Relaxed point defects in NaCa2Cl5 (Cmcm)

Each is one defect in a periodic cell, named by the atoms that it adds and removes. Nearby atoms may have rearranged, and its site needn't be the most stable one. Unless it was free, the lattice is the bulk crystal's, which may come from another functional.

La in place of one Ca atom (Ca11Cl30LaNa6, charge +1), loosely relaxed in r2SCAN+rVV10:
48
Lattice="-8.0498 -6.5902 0 8.0498 -6.5902 0 0 0 13.3821" pbc="T T T"
Cl 0.006 -8.982 0.794
Ca -2.678 -8.424 0.805
Ca 2.691 -8.419 0.8
Cl -2.677 -2.38 0.772
Cl 2.692 -2.379 0.785
Ca 0.007 -1.855 0.777
Cl -0.02 -12.532 1.64
Cl -2.698 -5.901 1.607
Cl 2.701 -5.898 1.606
Na 0.019 -10.422 3.261
Cl -2.662 -9.601 3.337
Cl 2.684 -9.593 3.329
Na -2.689 -3.831 3.287
Na 2.707 -3.837 3.3
Cl 0.01 -3.034 3.295
Cl 0.197 -12.543 5.056
Cl -2.688 -5.845 5.074
Cl 2.73 -5.85 5.08
Cl 0.007 -8.981 5.837
Ca -2.72 -8.379 5.787
Ca 2.733 -8.381 5.778
Ca 0.01 -1.955 5.779
Cl -2.665 -2.383 5.91
Cl 2.681 -2.393 5.936
Cl -2.715 -10.775 7.449
Cl 2.748 -10.768 7.45
La 0.001 -11.35 7.538
Ca -2.619 -4.762 7.522
Ca 2.652 -4.774 7.529
Cl 0.016 -4.194 7.481
Cl -2.613 -7.312 8.245
Cl 2.628 -7.328 8.241
Cl -0.096 -0.781 8.261
Cl -2.669 -3.608 10.022
Cl 2.673 -3.603 10.02
Cl 0.014 -10.108 10.104
Na -2.789 -9.263 10.083
Na 2.794 -9.258 10.095
Na 0.002 -2.809 10.118
Cl 0.014 -0.656 11.738
Cl -2.674 -7.248 11.766
Cl 2.681 -7.239 11.764
Cl -2.663 -10.759 12.549
Ca 0.005 -11.344 12.649
Cl 2.675 -10.76 12.555
Ca -2.687 -4.731 12.579
Ca 2.697 -4.721 12.58
Cl 0.003 -4.198 12.587

La in place of one Ca atom (Ca11Cl30LaNa6, charge -1), loosely relaxed in r2SCAN+rVV10:
48
Lattice="-8.0498 -6.5902 0 8.0498 -6.5902 0 0 0 13.3821" pbc="T T T"
Ca -2.682 -8.419 0.796
Cl -2.681 -2.395 0.829
Cl 2.687 -2.395 0.781
Cl -0.003 -9.011 0.864
Ca 2.674 -8.451 0.908
Ca 0.011 -1.884 0.872
Cl -2.798 -5.897 1.61
Cl -0.147 -12.537 1.694
Cl 2.753 -5.898 1.667
Cl -2.72 -9.314 3.328
Cl 2.65 -9.601 3.396
Na -2.679 -3.934 3.398
Cl 0.037 -3.019 3.369
Na -0.181 -10.528 3.497
Na 2.802 -3.925 3.514
Cl 0.599 -12.588 5.181
Cl -2.458 -5.935 5.171
Cl 2.089 -5.863 5.248
Cl -2.695 -2.38 5.732
Cl -0.011 -8.913 5.844
Cl 5.404 -4.993 5.768
Ca 2.683 -8.343 5.894
Ca 0.01 -1.924 5.926
Cl 2.685 -2.427 5.961
Ca -2.713 -8.483 6.117
Cl 2.589 -10.618 7.53
Ca 3.271 -4.694 7.526
Ca -2.713 -4.606 7.496
La -0.45 -11.253 7.568
Cl -0.004 -4.147 7.595
Cl 3.202 -7.25 8.314
Cl -0.624 -0.74 8.322
Cl -3.283 -7.01 8.364
Na -2.721 -9.217 9.86
Na 2.742 -9.267 10.043
Na -0.006 -2.783 10.047
Cl -2.703 -3.564 10.113
Cl 2.609 -3.646 10.087
Cl 0.134 -10.166 10.215
Cl -2.536 -7.26 11.773
Cl 0.099 -0.704 11.825
Cl 2.615 -7.3 11.856
Cl -2.677 -10.785 12.63
Ca -2.697 -4.741 12.583
Ca 2.694 -4.746 12.59
Ca -0.008 -11.353 12.665
Cl 2.678 -10.805 12.711
Cl -0.012 -4.224 12.673

La in place of one Ca atom (Ca11Cl30LaNa6, charge -3, atomic moments summing to 0.7 μB), loosely relaxed in r2SCAN+rVV10:
48
Lattice="-8.0498 -6.5902 0 8.0498 -6.5902 0 0 0 13.3821" pbc="T T T"
Cl -0.025 -8.906 0.767
Ca -2.677 -8.442 0.834
Ca 2.616 -8.486 0.87
Cl -2.709 -2.403 0.856
Cl 2.662 -2.408 0.886
Ca -0.011 -1.803 0.884
Cl -0.142 -12.381 1.358
Cl -2.936 -5.905 1.637
Cl 2.726 -5.937 1.711
Cl -2.697 -9.378 3.343
Cl 2.649 -9.628 3.365
Na -2.67 -3.964 3.417
Cl 0.029 -2.975 3.371
Na -0.181 -10.664 3.499
Na 2.832 -3.954 3.582
Cl -2.51 -6.014 5.166
Cl 0.682 -12.551 5.267
Cl 2.172 -5.917 5.271
Cl -2.695 -2.401 5.653
Cl 0.043 -8.93 5.823
Ca 2.672 -8.42 5.934
Cl 5.466 -4.997 5.87
Ca 0.032 -1.858 5.935
Cl 2.705 -2.448 5.983
Ca -2.63 -8.632 6.262
Ca -2.678 -4.611 7.458
Cl 0.006 -4.185 7.497
Cl 2.706 -10.654 7.577
Ca 3.381 -4.734 7.618
La -0.421 -11.168 7.958
Cl -0.818 -0.873 8.224
Cl 3.184 -7.311 8.329
Cl -3.06 -6.99 8.423
Na -2.76 -9.279 9.927
Na -0.025 -2.775 9.893
Na 2.79 -9.3 10.062
Cl 2.478 -3.726 10.15
Cl -2.632 -3.623 10.134
Cl 0.105 -9.166 10.192
Ca -0.107 -11.392 11.827
Cl -2.775 -7.251 11.832
Cl 0.152 -0.932 11.785
Cl 2.837 -7.261 11.877
Cl 2.611 -10.771 12.595
Ca -2.758 -4.736 12.608
Cl -2.721 -10.749 12.704
Ca 2.673 -4.731 12.651
Cl -0.054 -4.32 12.893

La in place of one Ca atom (Ca11Cl30LaNa6, charge -2, atomic moments summing to 0.4 μB), loosely relaxed in r2SCAN+rVV10:
48
Lattice="-8.0498 -6.5902 0 8.0498 -6.5902 0 0 0 13.3821" pbc="T T T"
Cl -0.011 -9.007 0.827
Ca -2.685 -8.403 0.785
Cl -2.687 -2.379 0.802
Cl 2.681 -2.385 0.757
Ca 2.658 -8.461 0.921
Ca 0.012 -1.87 0.884
Cl -0.189 -12.512 1.648
Cl -2.771 -5.874 1.609
Cl 2.684 -5.897 1.668
Cl -2.763 -9.263 3.294
Cl 2.694 -9.634 3.37
Na -2.656 -3.91 3.423
Cl 0.05 -2.998 3.374
Na -0.323 -10.632 3.57
Na 2.836 -3.957 3.584
Cl 0.639 -12.595 5.187
Cl -2.495 -5.923 5.168
Cl 2.136 -5.898 5.277
Cl 5.423 -4.967 5.636
Cl 0.009 -8.868 5.67
Cl -2.683 -2.342 5.727
Ca 2.662 -8.4 5.895
Cl 2.698 -2.472 5.99
Ca 0.049 -1.903 5.973
Ca -2.672 -8.501 6.19
Cl 2.615 -10.649 7.539
Ca -2.724 -4.585 7.482
La -0.55 -11.159 7.6
Ca 3.454 -4.748 7.576
Cl -0.039 -4.171 7.582
Cl 3.102 -7.308 8.319
Cl -0.541 -0.768 8.321
Cl -3.263 -6.96 8.405
Na -2.733 -9.257 9.813
Na 2.756 -9.294 10.031
Na -0.009 -2.768 9.999
Cl 2.558 -3.671 10.106
Cl -2.691 -3.552 10.135
Cl 0.157 -10.015 10.252
Cl -2.566 -7.256 11.768
Cl 0.14 -0.72 11.829
Cl 2.667 -7.321 11.871
Ca -0.041 -11.344 12.591
Ca 2.681 -4.755 12.578
Ca -2.699 -4.738 12.575
Cl -2.706 -10.788 12.694
Cl 2.673 -10.829 12.739
Cl -0.021 -4.23 12.722

La in place of one Ca atom (Ca11Cl30LaNa6, atomic moments summing to 0.5 μB), loosely relaxed in r2SCAN+rVV10:
48
Lattice="-8.0498 -6.5902 0 8.0498 -6.5902 0 0 0 13.3821" pbc="T T T"
Cl 0.001 -8.956 0.771
Ca -2.702 -8.447 0.842
Ca 2.705 -8.446 0.839
Cl -2.67 -2.406 0.801
Cl 2.673 -2.406 0.801
Ca 0.002 -1.837 0.81
Cl 0.001 -12.482 1.591
Cl -2.634 -5.915 1.623
Cl 2.627 -5.915 1.623
Na 0.003 -10.356 3.233
Cl -2.721 -9.661 3.322
Cl 2.727 -9.66 3.319
Cl 0.002 -2.979 3.343
Na -2.658 -3.922 3.407
Na 2.661 -3.918 3.406
Cl 0.004 -12.446 4.981
Cl -2.902 -5.99 5.128
Cl 2.918 -5.982 5.128
Cl 0.007 -8.671 5.49
Ca 0.002 -1.803 5.84
Ca -2.67 -8.561 5.884
Ca 2.68 -8.552 5.877
Cl -2.654 -2.447 5.917
Cl 2.659 -2.445 5.92
La -0.004 -11.004 7.391
Ca -2.595 -4.843 7.523
Ca 2.593 -4.84 7.527
Cl -0.001 -4.11 7.477
Cl -2.853 -10.838 7.616
Cl 2.849 -10.833 7.601
Cl -0.01 -0.571 8.231
Cl -2.32 -7.378 8.289
Cl 2.318 -7.379 8.286
Cl -2.629 -3.631 10.045
Cl 2.627 -3.628 10.047
Na -0.002 -2.665 10.001
Cl 0.001 -10.037 10.143
Na -2.791 -9.316 10.094
Na 2.791 -9.316 10.089
Cl -2.761 -7.274 11.799
Cl 2.77 -7.273 11.797
Cl 0.002 -0.658 11.764
Ca 0.001 -11.312 12.58
Cl -2.691 -10.782 12.595
Cl 2.692 -10.781 12.594
Ca -2.669 -4.746 12.587
Ca 2.67 -4.745 12.587
Cl 0 -4.177 12.605

La in place of one Ca atom (Ca11Cl30LaNa6, charge +1), relaxed in HSE06:
48
Lattice="-8.0498 -6.5902 0 8.0498 -6.5902 0 0 0 13.3821" pbc="T T T"
Cl 0.007 -8.975 0.783
Ca -2.678 -8.425 0.797
Ca 2.693 -8.419 0.791
Cl -2.679 -2.377 0.771
Cl 2.693 -2.376 0.778
Ca 0.006 -1.854 0.78
Cl -0.028 -12.524 1.635
Cl -2.707 -5.914 1.598
Cl 2.71 -5.911 1.598
Na 0.015 -10.389 3.246
Cl -2.665 -9.581 3.332
Cl 2.684 -9.573 3.322
Na -2.699 -3.853 3.272
Na 2.715 -3.858 3.283
Cl 0.009 -3.021 3.293
Cl 0.181 -12.536 5.068
Cl 2.74 -5.857 5.085
Cl -2.693 -5.85 5.082
Ca -2.717 -8.374 5.784
Ca 2.734 -8.385 5.784
Ca 0.012 -1.963 5.772
Cl 0.006 -9.012 5.858
Cl -2.665 -2.387 5.902
Cl 2.686 -2.394 5.931
La 0.015 -11.351 7.541
Cl -2.692 -10.776 7.453
Cl 2.727 -10.769 7.472
Ca -2.621 -4.759 7.525
Ca 2.645 -4.77 7.53
Cl 0.013 -4.188 7.477
Cl -2.612 -7.313 8.247
Cl 2.621 -7.321 8.247
Cl -0.097 -0.768 8.259
Cl -2.671 -3.62 10.024
Cl 2.683 -3.612 10.021
Cl 0.013 -10.133 10.077
Na -2.774 -9.259 10.104
Na 2.786 -9.259 10.114
Na 0.004 -2.833 10.129
Cl 0.023 -0.653 11.742
Cl -2.678 -7.233 11.774
Cl 2.685 -7.226 11.771
Ca 0.004 -11.336 12.633
Cl -2.665 -10.76 12.556
Cl 2.675 -10.762 12.564
Ca -2.688 -4.723 12.581
Ca 2.699 -4.718 12.583
Cl 0.006 -4.197 12.597

La in place of one Ca atom (Ca11Cl30LaNa6, atomic moments summing to 0.5 μB), relaxed in HSE06:
48
Lattice="-8.0498 -6.5902 0 8.0498 -6.5902 0 0 0 13.3821" pbc="T T T"
Cl 0.002 -8.956 0.746
Ca -2.706 -8.448 0.836
Ca 2.709 -8.448 0.834
Cl -2.668 -2.408 0.807
Cl 2.671 -2.408 0.808
Ca 0.001 -1.844 0.813
Cl 0.001 -12.489 1.586
Cl -2.624 -5.92 1.618
Cl 2.616 -5.92 1.619
Na 0.002 -10.34 3.217
Cl -2.719 -9.646 3.319
Cl 2.724 -9.645 3.317
Na -2.68 -3.928 3.419
Na 2.684 -3.925 3.418
Cl 0.002 -2.969 3.352
Cl 0.005 -12.434 4.989
Cl -2.921 -6.005 5.134
Cl 2.936 -5.997 5.134
Cl 0.006 -8.713 5.521
Ca 0.002 -1.797 5.846
Ca -2.676 -8.567 5.885
Ca 2.686 -8.557 5.878
Cl -2.652 -2.452 5.92
Cl 2.657 -2.449 5.925
La -0.003 -10.998 7.394
Ca -2.607 -4.844 7.526
Ca 2.606 -4.841 7.529
Cl 0 -4.124 7.463
Cl -2.829 -10.831 7.63
Cl 2.826 -10.826 7.614
Cl -0.012 -0.548 8.221
Cl -2.3 -7.375 8.281
Cl 2.299 -7.374 8.278
Cl -2.624 -3.645 10.047
Cl 2.62 -3.641 10.05
Na -0.003 -2.657 9.975
Cl 0.001 -10.053 10.126
Na -2.788 -9.299 10.103
Na 2.788 -9.298 10.099
Cl -2.785 -7.26 11.802
Cl 2.796 -7.259 11.801
Cl 0.003 -0.664 11.766
Ca 0.001 -11.322 12.566
Cl -2.691 -10.785 12.595
Cl 2.692 -10.784 12.594
Ca -2.667 -4.738 12.588
Ca 2.667 -4.738 12.589
Cl 0 -4.17 12.588

La in place of one Ca atom (Ca11Cl30LaNa6, charge -1), relaxed in HSE06:
48
Lattice="-8.0498 -6.5902 0 8.0498 -6.5902 0 0 0 13.3821" pbc="T T T"
Ca -2.678 -8.426 0.799
Cl -2.682 -2.395 0.828
Cl 2.688 -2.394 0.77
Cl 0 -9.025 0.871
Ca 2.674 -8.453 0.908
Ca 0.013 -1.877 0.872
Cl -2.799 -5.895 1.602
Cl -0.162 -12.535 1.675
Cl 2.777 -5.903 1.654
Cl -2.727 -9.293 3.342
Cl 2.637 -9.578 3.404
Na -2.704 -3.928 3.417
Cl 0.035 -2.993 3.371
Na -0.201 -10.537 3.502
Na 2.799 -3.93 3.514
Cl 0.603 -12.577 5.211
Cl -2.437 -5.933 5.184
Cl 2.077 -5.864 5.267
Cl -2.697 -2.384 5.75
Cl 5.432 -5.023 5.765
Cl -0.02 -8.94 5.86
Ca 2.682 -8.339 5.903
Ca 0.013 -1.91 5.925
Cl 2.689 -2.43 5.963
Ca -2.721 -8.461 6.132
Cl 2.578 -10.608 7.534
Ca 3.292 -4.687 7.52
Ca -2.723 -4.611 7.497
La -0.448 -11.257 7.559
Cl -0.027 -4.128 7.592
Cl 3.21 -7.234 8.31
Cl -0.624 -0.719 8.322
Cl -3.32 -7.003 8.363
Na -2.733 -9.24 9.846
Na 2.748 -9.264 10.036
Na 0.006 -2.805 10.046
Cl 2.615 -3.68 10.084
Cl -2.693 -3.575 10.11
Cl 0.133 -10.2 10.177
Cl -2.51 -7.265 11.77
Cl 0.111 -0.699 11.819
Cl 2.602 -7.298 11.855
Ca -0.006 -11.35 12.649
Cl -2.673 -10.787 12.625
Ca -2.691 -4.74 12.578
Ca 2.702 -4.742 12.585
Cl 2.682 -10.803 12.708
Cl -0.005 -4.218 12.681

La in place of one Ca atom (Ca11Cl30LaNa6, charge -2, atomic moments summing to 0.4 μB), relaxed in HSE06:
48
Lattice="-8.0498 -6.5902 0 8.0498 -6.5902 0 0 0 13.3821" pbc="T T T"
Cl 2.679 -2.38 0.744
Cl -0.007 -9.019 0.833
Ca -2.684 -8.412 0.792
Cl -2.682 -2.373 0.812
Ca 2.662 -8.465 0.921
Ca 0.014 -1.871 0.88
Cl -0.199 -12.516 1.634
Cl -2.768 -5.878 1.604
Cl 2.711 -5.904 1.664
Cl -2.768 -9.242 3.305
Cl 2.69 -9.616 3.372
Na -2.685 -3.919 3.442
Cl 0.041 -2.982 3.37
Na -0.326 -10.623 3.565
Na 2.832 -3.953 3.572
Cl 0.645 -12.592 5.21
Cl -2.49 -5.925 5.183
Cl 2.14 -5.896 5.283
Cl 5.454 -4.993 5.624
Cl -0.01 -8.897 5.709
Cl -2.691 -2.343 5.738
Ca 2.648 -8.397 5.903
Cl 2.711 -2.478 5.994
Ca 0.054 -1.893 5.977
Ca -2.677 -8.473 6.206
Cl 2.619 -10.633 7.547
Ca -2.73 -4.58 7.484
La -0.55 -11.164 7.577
Ca 3.493 -4.746 7.574
Cl -0.06 -4.168 7.571
Cl 3.092 -7.285 8.317
Cl -0.555 -0.752 8.323
Cl -3.297 -6.947 8.407
Na -2.738 -9.271 9.81
Na 2.754 -9.279 10.026
Na -0.002 -2.79 9.979
Cl 2.56 -3.7 10.11
Cl -2.688 -3.56 10.139
Cl 0.155 -10.067 10.206
Cl -2.548 -7.257 11.769
Cl 0.142 -0.712 11.824
Cl 2.657 -7.31 11.874
Ca -0.033 -11.342 12.578
Ca -2.698 -4.732 12.578
Ca 2.689 -4.747 12.583
Cl -2.695 -10.796 12.692
Cl 2.673 -10.83 12.734
Cl -0.017 -4.23 12.716

La in place of one Ca atom (Ca11Cl30LaNa6, charge -3, atomic moments summing to 0.7 μB), loosely relaxed in HSE06:
48
Lattice="-8.0498 -6.5902 0 8.0498 -6.5902 0 0 0 13.3821" pbc="T T T"
Cl -0.023 -8.884 0.783
Ca -2.67 -8.451 0.839
Ca 2.607 -8.496 0.868
Cl -2.714 -2.404 0.874
Cl 2.66 -2.411 0.891
Ca -0.011 -1.794 0.885
Cl -0.135 -12.389 1.362
Cl -2.947 -5.903 1.632
Cl 2.742 -5.948 1.704
Cl -2.685 -9.368 3.348
Cl 2.648 -9.612 3.368
Na -2.695 -3.968 3.439
Cl 0.02 -2.958 3.378
Na -0.157 -10.67 3.515
Na 2.827 -3.946 3.564
Cl -2.512 -6.022 5.173
Cl 0.703 -12.559 5.29
Cl 2.168 -5.909 5.279
Cl -2.694 -2.407 5.669
Cl 0.046 -8.966 5.849
Ca 2.668 -8.412 5.929
Cl 5.485 -5 5.862
Ca 0.043 -1.841 5.946
Cl 2.72 -2.465 5.995
Ca -2.621 -8.615 6.262
Ca -2.685 -4.615 7.451
Cl -0.012 -4.177 7.489
Cl 2.702 -10.635 7.588
Ca 3.421 -4.736 7.626
La -0.431 -11.173 7.931
Cl -0.805 -0.837 8.236
Cl 3.184 -7.294 8.317
Cl -3.094 -6.982 8.413
Na -2.772 -9.282 9.894
Na -0.029 -2.791 9.886
Na 2.783 -9.278 10.063
Cl 0.104 -9.226 10.144
Cl 2.468 -3.751 10.148
Cl -2.638 -3.639 10.13
Ca -0.125 -11.398 11.81
Cl -2.796 -7.247 11.831
Cl 0.148 -0.913 11.769
Cl 2.868 -7.251 11.885
Cl 2.612 -10.776 12.573
Ca -2.756 -4.731 12.61
Cl -2.724 -10.763 12.708
Ca 2.673 -4.724 12.654
Cl -0.055 -4.321 12.893

Cd in place of one Na atom (Ca12CdCl30Na5, charge +1), relaxed in r2SCAN+rVV10:
48
Lattice="-8.0498 -6.5902 0 8.0498 -6.5902 0 0 0 13.3821" pbc="T T T"
Ca -2.694 -8.432 0.79
Ca 2.7 -8.431 0.791
Ca 0.002 -1.866 0.829
Cl 0.003 -9.006 0.918
Cl -2.689 -2.414 0.874
Cl 2.694 -2.413 0.874
Cl -0.007 -12.436 1.612
Cl -2.725 -5.923 1.602
Cl 2.727 -5.922 1.603
Cd 0.003 -10.501 3.345
Cl -2.512 -9.714 3.345
Cl 2.517 -9.713 3.342
Na -2.632 -3.913 3.344
Na 2.634 -3.913 3.344
Cl 0.001 -2.987 3.345
Cl 0.012 -12.437 5.076
Cl -2.723 -5.923 5.086
Cl 2.729 -5.923 5.086
Cl 0.002 -9.006 5.77
Cl -2.687 -2.414 5.816
Cl 2.694 -2.413 5.815
Ca -2.695 -8.432 5.897
Ca 2.701 -8.434 5.896
Ca 0.004 -1.866 5.86
Cl -2.676 -10.776 7.466
Cl 2.684 -10.775 7.469
Ca -2.674 -4.742 7.512
Ca 2.68 -4.74 7.512
Cl 0.002 -4.16 7.455
Ca 0.004 -11.283 7.562
Cl -2.608 -7.278 8.292
Cl 2.616 -7.278 8.292
Cl 0 -0.655 8.253
Cl 0.003 -10.114 10.034
Na -2.71 -9.318 10.034
Na 2.715 -9.318 10.034
Cl -2.674 -3.588 10.036
Cl 2.68 -3.586 10.036
Na 0.003 -2.703 10.037
Cl -2.612 -7.277 11.776
Cl 2.621 -7.277 11.778
Cl 0.005 -0.655 11.819
Ca 0.002 -11.282 12.506
Cl -2.678 -10.773 12.601
Cl 2.683 -10.773 12.604
Ca -2.674 -4.741 12.558
Ca 2.678 -4.741 12.559
Cl 0.002 -4.16 12.615

Cd in place of one Na atom (Ca12CdCl30Na5, charge -1), relaxed in r2SCAN+rVV10:
48
Lattice="-8.0498 -6.5902 0 8.0498 -6.5902 0 0 0 13.3821" pbc="T T T"
Cl 0.035 -8.768 0.132
Cl 2.643 -2.408 0.507
Ca 2.663 -8.506 0.797
Cl -2.673 -2.455 0.758
Ca 0.004 -1.866 0.766
Ca -2.638 -8.491 0.873
Cl 0.197 -12.53 1.575
Cl 2.546 -5.956 1.565
Cl -2.401 -5.923 1.578
Cl 2.86 -9.515 3.346
Cl -3.645 -8.975 3.344
Na 2.383 -3.999 3.346
Na -2.651 -3.912 3.346
Cl -0.057 -2.915 3.345
Cd -0.436 -9.972 3.35
Cl 0.204 -12.532 5.117
Cl 2.546 -5.957 5.125
Cl -2.397 -5.924 5.112
Ca -2.633 -8.493 5.815
Ca 2.664 -8.507 5.896
Cl -2.673 -2.457 5.933
Ca 0.005 -1.868 5.926
Cl 2.645 -2.41 6.182
Cl 0.038 -8.764 6.569
Cl -2.667 -10.854 7.41
Ca 0.017 -11.371 7.51
Cl 2.712 -10.852 7.505
Ca -2.662 -4.803 7.521
Ca 2.701 -4.801 7.546
Cl 0.01 -4.254 7.578
Cl -2.914 -7.33 8.274
Cl 3.006 -7.324 8.307
Cl -0.198 -0.712 8.33
Cl 0.007 -10.258 10.038
Na 2.69 -9.365 10.036
Na -2.646 -9.341 10.036
Cl -2.674 -3.664 10.036
Cl 2.72 -3.633 10.037
Na 0.006 -2.769 10.037
Cl -0.196 -0.712 11.744
Cl -2.91 -7.328 11.796
Cl 3 -7.325 11.766
Ca 2.701 -4.801 12.526
Cl 0.009 -4.252 12.497
Ca 0.016 -11.372 12.564
Cl 2.71 -10.851 12.569
Ca -2.663 -4.802 12.551
Cl -2.668 -10.853 12.662

Cd in place of one Na atom (Ca12CdCl30Na5, charge -2, atomic moments summing to 0.3 μB), relaxed in r2SCAN+rVV10:
48
Lattice="-8.0498 -6.5902 0 8.0498 -6.5902 0 0 0 13.3821" pbc="T T T"
Cl 2.658 -2.492 0.495
Ca 2.591 -8.512 0.783
Cl -2.692 -2.478 0.8
Ca 0.023 -1.941 0.753
Ca -2.52 -8.536 0.876
Cl -2.229 -5.922 1.549
Cl 0.463 -12.697 1.63
Cl 2.516 -5.953 1.555
Cd -0.72 -10.031 3.326
Cl 2.787 -9.522 3.336
Cl -3.717 -8.658 3.347
Na -2.685 -3.955 3.344
Na 2.487 -3.937 3.343
Cl -0.043 -2.993 3.347
Cl 0.374 -12.672 5.084
Cl 2.483 -5.959 5.127
Cl -2.222 -5.916 5.143
Ca -2.513 -8.525 5.809
Ca 2.558 -8.523 5.893
Cl -2.71 -2.479 5.886
Ca 0.006 -1.939 5.941
Cl 2.646 -2.487 6.187
Cl 0.058 -8.53 7.015
Ca -0.024 -11.322 7.361
Cl 2.685 -10.857 7.45
Cl -2.689 -10.834 7.504
Ca -2.691 -4.809 7.521
Ca 2.693 -4.83 7.575
Cl -0.011 -4.26 7.666
Cl -3.058 -7.316 8.266
Cl 3.195 -7.345 8.282
Cl -0.272 -0.672 8.289
Na -2.565 -9.325 10.032
Na 2.578 -9.34 10.031
Cl -2.745 -3.668 10.037
Cl 2.691 -3.608 10.031
Na -0.039 -2.677 10.044
Cl 0.031 -10.483 10.054
Cl -3.039 -7.317 11.8
Cl 3.205 -7.342 11.772
Cl -0.267 -0.658 11.803
Cl -0.006 -4.263 12.409
Cl -2.686 -10.83 12.536
Ca 2.7 -4.83 12.485
Cl 2.69 -10.85 12.62
Ca -2.688 -4.812 12.553
Ca -0.024 -11.311 12.774
Cl 0.073 -8.514 13.096

Cd in place of one Na atom (Ca12CdCl30Na5, atomic moments summing to 0.6 μB), relaxed in r2SCAN+rVV10:
48
Lattice="-8.0498 -6.5902 0 8.0498 -6.5902 0 0 0 13.3821" pbc="T T T"
Cl -0.002 -8.905 0.537
Ca -2.69 -8.439 0.8
Ca 2.686 -8.437 0.799
Cl -2.677 -2.409 0.759
Cl 2.673 -2.406 0.754
Ca -0.002 -1.889 0.787
Cl -0.016 -12.514 1.573
Cl -2.689 -5.906 1.591
Cl 2.678 -5.903 1.59
Cd 0.006 -10.4 3.344
Cl -2.841 -9.52 3.343
Cl 2.832 -9.525 3.343
Na -2.627 -3.87 3.34
Na 2.624 -3.869 3.341
Cl 0.001 -2.964 3.342
Cl 0.032 -12.514 5.113
Cl -2.689 -5.904 5.094
Cl 2.684 -5.904 5.095
Ca -2.688 -8.439 5.886
Ca 2.687 -8.437 5.888
Cl -2.678 -2.408 5.923
Cl 2.674 -2.407 5.935
Ca -0.003 -1.89 5.898
Cl 0 -8.906 6.145
Ca -0.001 -11.336 7.549
Cl -2.685 -10.8 7.481
Cl 2.684 -10.798 7.485
Ca -2.686 -4.752 7.519
Ca 2.686 -4.755 7.52
Cl 0 -4.225 7.497
Cl -2.734 -7.282 8.305
Cl 2.738 -7.283 8.307
Cl -0.024 -0.7 8.3
Cl -0.001 -10.163 10.034
Na -2.7 -9.34 10.031
Na 2.698 -9.34 10.034
Cl -2.68 -3.599 10.036
Cl 2.674 -3.597 10.033
Na -0.004 -2.756 10.032
Cl -2.74 -7.284 11.762
Cl 2.747 -7.283 11.762
Cl -0.002 -0.701 11.766
Ca -0.004 -11.337 12.519
Ca -2.69 -4.756 12.549
Ca 2.684 -4.753 12.547
Cl -2.687 -10.796 12.582
Cl 2.681 -10.799 12.586
Cl -0.003 -4.223 12.569

Cd in place of one Na atom (Ca12CdCl30Na5, charge -3), relaxed in r2SCAN+rVV10:
48
Lattice="-8.0498 -6.5902 0 8.0498 -6.5902 0 0 0 13.3821" pbc="T T T"
Cl -2.662 -2.487 0.711
Cl 2.694 -2.483 0.728
Ca 0.014 -1.991 0.758
Ca -2.169 -8.516 0.853
Ca 2.188 -8.511 0.866
Cl -2.221 -5.925 1.566
Cl 2.24 -5.917 1.566
Cl -0.127 -12.729 1.662
Cd -0.002 -9.369 3.347
Cl -3.111 -9.319 3.344
Na -2.564 -3.892 3.331
Na 2.574 -3.897 3.342
Cl 0.008 -3.034 3.343
Cl 3.121 -9.312 3.35
Cl 0.114 -12.722 5.017
Cl -2.249 -5.914 5.12
Cl 2.226 -5.917 5.121
Ca -2.202 -8.505 5.835
Ca 2.164 -8.506 5.835
Ca 0.001 -1.985 5.925
Cl -2.675 -2.477 5.959
Cl 2.678 -2.482 5.976
Ca -0.001 -11.346 7.286
Cl -2.666 -10.854 7.345
Cl 2.658 -10.832 7.367
Ca -2.725 -4.769 7.507
Ca 2.714 -4.782 7.509
Cl -0.022 -8.472 7.575
Cl -0.003 -4.289 7.705
Cl -3.195 -7.296 8.21
Cl 3.157 -7.31 8.216
Cl -0.1 -0.708 8.276
Cl 0.006 -10.792 10.037
Na -2.314 -9.166 10.011
Cl -2.793 -3.651 10.041
Cl 2.795 -3.655 10.032
Na 0.003 -2.713 10.033
Na 2.32 -9.169 10.06
Cl 0.134 -0.714 11.789
Cl -3.155 -7.312 11.856
Cl 3.197 -7.31 11.87
Cl 0.009 -4.295 12.362
Cl 0.02 -8.482 12.499
Ca -2.709 -4.785 12.562
Ca 2.731 -4.778 12.561
Cl 2.67 -10.859 12.745
Cl -2.65 -10.841 12.688
Ca 0.008 -11.357 12.78

Cd in place of one Na atom (Ca12CdCl30Na5, charge +1), loosely relaxed in HSE06:
48
Lattice="-8.0498 -6.5902 0 8.0498 -6.5902 0 0 0 13.3821" pbc="T T T"
Ca -2.706 -8.439 0.789
Ca 2.711 -8.439 0.788
Ca 0.002 -1.862 0.838
Cl 0.002 -9.024 0.932
Cl -2.683 -2.411 0.87
Cl 2.688 -2.411 0.871
Cl -0.006 -12.416 1.627
Cl -2.737 -5.929 1.599
Cl 2.738 -5.927 1.599
Cd 0.002 -10.503 3.344
Cl -2.48 -9.717 3.344
Cl 2.485 -9.717 3.345
Na -2.66 -3.909 3.343
Na 2.664 -3.909 3.344
Cl 0.002 -2.97 3.344
Cl 0.011 -12.417 5.061
Cl -2.735 -5.927 5.089
Cl 2.741 -5.927 5.089
Cl 0.004 -9.025 5.755
Cl -2.685 -2.412 5.819
Cl 2.69 -2.412 5.821
Ca -2.703 -8.439 5.898
Ca 2.71 -8.436 5.899
Ca 0.002 -1.864 5.852
Cl -2.671 -10.777 7.473
Cl 2.677 -10.775 7.474
Ca -2.675 -4.734 7.51
Ca 2.683 -4.736 7.509
Cl 0.005 -4.161 7.453
Ca 0.003 -11.294 7.573
Cl 0.001 -0.66 8.249
Cl -2.609 -7.268 8.29
Cl 2.615 -7.267 8.291
Cl 0.003 -10.125 10.035
Na -2.728 -9.301 10.034
Na 2.733 -9.299 10.034
Cl -2.669 -3.603 10.035
Cl 2.674 -3.602 10.033
Na 0.003 -2.72 10.036
Cl -2.611 -7.267 11.779
Cl 2.619 -7.265 11.778
Cl 0.005 -0.66 11.823
Ca 0.002 -11.294 12.498
Cl -2.67 -10.775 12.594
Cl 2.674 -10.776 12.595
Ca -2.679 -4.734 12.561
Ca 2.684 -4.732 12.561
Cl 0.003 -4.161 12.618
